Relaxed crystal structures

Nb13Pd3 (Amm2), relaxed in r2SCAN:
{"group": "Amm2", "cell": {"a": 6.621, "b": 9.265, "c": 9.099}, "sites": [["Nb", "2a", 0, 0, 0], ["Nb", "2a", 0, 0, 0.4963], ["Nb", "2b", 0.5, 0, 0.5087], ["Nb", "4c", 0.2505, 0, 0.7504], ["Nb", "4d", 0, 0.2432, 0.7487], ["Nb", "4e", 0.5, 0.2421, 0.2454], ["Nb", "8f", 0.2483, 0.2495, 0.5012], ["Pd", "2b", 0.5, 0, 0.9928], ["Pd", "4c", 0.2483, 0, 0.2546]]}

Nb13Pd3 (R-3m), relaxed in r2SCAN:
{"group": "R-3m", "cell": {"a": 9.274, "c": 11.152}, "sites": [["Pd", "3a", 0, 0, 0], ["Pd", "6c", 0, 0, 0.2516], ["Nb", "3b", 0, 0, 0.5], ["Nb", "9e", 0.5, 0, 0], ["Nb", "9d", 0.5, 0, 0.5], ["Nb", "18h", 0.8336, 0.1664, 0.4175]]}

SmNbB4 (P6/mmm), relaxed in r2SCAN:
{"group": "P6/mmm", "cell": {"a": 3.153, "c": 7.506}, "sites": [["Sm", "1a", 0, 0, 0], ["Nb", "1b", 0, 0, 0.5], ["B", "4h", "1/3", "2/3", 0.2794]]}

Nb3Mo13 (R-3m), relaxed in r2SCAN:
{"group": "R-3m", "cell": {"a": 8.976, "c": 11.017}, "sites": [["Nb", "3a", 0, 0, 0], ["Nb", "6c", 0, 0, 0.2519], ["Mo", "3b", 0, 0, 0.5], ["Mo", "9e", 0.5, 0, 0], ["Mo", "9d", 0.5, 0, 0.5], ["Mo", "18h", 0.834, 0.166, 0.4172]]}

SmNbB4 (Cmmm), relaxed in r2SCAN:
{"group": "Cmmm", "cell": {"a": 7.628, "b": 9.775, "c": 3.661}, "sites": [["Sm", "4i", 0, 0.3016, 0], ["Nb", "4g", 0.1717, 0, 0], ["B", "4j", 0, 0.0926, 0.5], ["B", "4h", 0.3801, 0, 0.5], ["B", "8q", 0.2233, 0.1588, 0.5]]}
